Relaxed crystal structures

La3HfSb5 (P63/mcm), relaxed in r2SCAN+rVV10:
{"group": "P6_3/mcm", "cell": {"a": 9.621, "c": 6.355}, "sites": [["La", "6g", 0.3823, 0, 0.25], ["Hf", "2b", 0, 0, 0], ["Sb", "4d", "1/3", "2/3", 0], ["Sb", "6g", 0.7437, 0, 0.25]]}

Hf5CuSb3 (P63/mcm), relaxed in r2SCAN+rVV10:
{"group": "P6_3/mcm", "cell": {"a": 8.497, "c": 5.708}, "sites": [["Hf", "6g", 0.2627, 0, 0.25], ["Hf", "4d", "1/3", "2/3", 0], ["Cu", "2b", 0, 0, 0], ["Sb", "6g", 0.6136, 0, 0.25]]}

Hf5NiSb3 (P63/mcm), relaxed in r2SCAN+rVV10:
{"group": "P6_3/mcm", "cell": {"a": 8.504, "c": 5.672}, "sites": [["Hf", "6g", 0.2556, 0, 0.25], ["Hf", "4d", "1/3", "2/3", 0], ["Ni", "2b", 0, 0, 0], ["Sb", "6g", 0.6107, 0, 0.25]]}

Hf5CSb3 (P63/mcm), relaxed in r2SCAN+rVV10:
{"group": "P6_3/mcm", "cell": {"a": 8.276, "c": 5.776}, "sites": [["Hf", "6g", 0.2206, 0, 0.25], ["Hf", "4d", "1/3", "2/3", 0], ["C", "2b", 0, 0, 0], ["Sb", "6g", 0.5957, 0, 0.25]]}

Th5Sb4 (P63/mcm), relaxed in r2SCAN+rVV10:
{"group": "P6_3/mcm", "cell": {"a": 9.603, "c": 6.549}, "sites": [["Th", "6g", 0.2808, 0, 0.25], ["Th", "4d", "1/3", "2/3", 0], ["Sb", "2b", 0, 0, 0], ["Sb", "6g", 0.6185, 0, 0.25]]}

Pa5Sb4 (P63/mcm), relaxed in r2SCAN+rVV10:
{"group": "P6_3/mcm", "cell": {"a": 9.215, "c": 6.245}, "sites": [["Pa", "6g", 0.2907, 0, 0.25], ["Pa", "4d", "1/3", "2/3", 0], ["Sb", "2b", 0, 0, 0], ["Sb", "6g", 0.6247, 0, 0.25]]}

Th3Pa2Sb4 (P63/mcm), relaxed in r2SCAN+rVV10:
{"group": "P6_3/mcm", "cell": {"a": 9.557, "c": 6.312}, "sites": [["Th", "6g", 0.2856, 0, 0.25], ["Pa", "4d", "1/3", "2/3", 0], ["Sb", "2b", 0, 0, 0], ["Sb", "6g", 0.6189, 0, 0.25]]}

Pa5SiSb3 (P63/mcm), relaxed in r2SCAN+rVV10:
{"group": "P6_3/mcm", "cell": {"a": 9.129, "c": 6.127}, "sites": [["Pa", "6g", 0.2654, 0, 0.25], ["Pa", "4d", "1/3", "2/3", 0], ["Si", "2b", 0, 0, 0], ["Sb", "6g", 0.616, 0, 0.25]]}

Pa5SnSb3 (P63/mcm), relaxed in r2SCAN+rVV10:
{"group": "P6_3/mcm", "cell": {"a": 9.227, "c": 6.218}, "sites": [["Pa", "6g", 0.2904, 0, 0.25], ["Pa", "4d", "1/3", "2/3", 0], ["Sn", "2b", 0, 0, 0], ["Sb", "6g", 0.6256, 0, 0.25]]}

Pa5AlSb3 (P63/mcm), relaxed in r2SCAN+rVV10:
{"group": "P6_3/mcm", "cell": {"a": 9.159, "c": 6.147}, "sites": [["Pa", "6g", 0.2794, 0, 0.25], ["Pa", "4d", "1/3", "2/3", 0], ["Al", "2b", 0, 0, 0], ["Sb", "6g", 0.6237, 0, 0.25]]}

Th5SiSb3 (P63/mcm), relaxed in r2SCAN+rVV10:
{"group": "P6_3/mcm", "cell": {"a": 9.482, "c": 6.496}, "sites": [["Th", "6g", 0.2603, 0, 0.25], ["Th", "4d", "1/3", "2/3", 0], ["Si", "2b", 0, 0, 0], ["Sb", "6g", 0.6109, 0, 0.25]]}

Th5SiSb3 (Cm), relaxed in r2SCAN+rVV10:
{"group": "Cm", "cell": {"a": 13.653, "b": 6.213, "c": 9.731, "beta": 134.46}, "sites": [["Th", "2a", 0.1, 0, 0.8], ["Th", "2a", 0.2726, 0, 0.3416], ["Th", "2a", 0.884, 0, 0.1532], ["Th", "2a", 0.6675, 0, 0.5442], ["Th", "2a", 0.4831, 0, -0.0156], ["Si", "2a", 0.3855, 0, 0.1714], ["Sb", "2a", 0.1843, 0, 0.5711], ["Sb", "2a", 0.5709, 0, 0.7576], ["Sb", "2a", 0.797, 0, 0.3769]]}

Th5SiSb3 (C2/m), relaxed in r2SCAN+rVV10:
{"group": "C2/m", "cell": {"a": 8.192, "b": 15.771, "c": 8.182, "beta": 87.77}, "sites": [["Th", "2a", 0, 0, 0], ["Th", "2d", 0, 0.5, 0.5], ["Th", "8j", 0.3437, 0.1272, 0.8413], ["Th", "8j", 0.1802, 0.1314, 0.3213], ["Si", "4i", 0.3737, 0, 0.1264], ["Sb", "4i", 0.1332, 0, 0.634], ["Sb", "4g", 0, 0.2047, 0], ["Sb", "4h", 0, 0.2931, 0.5]]}
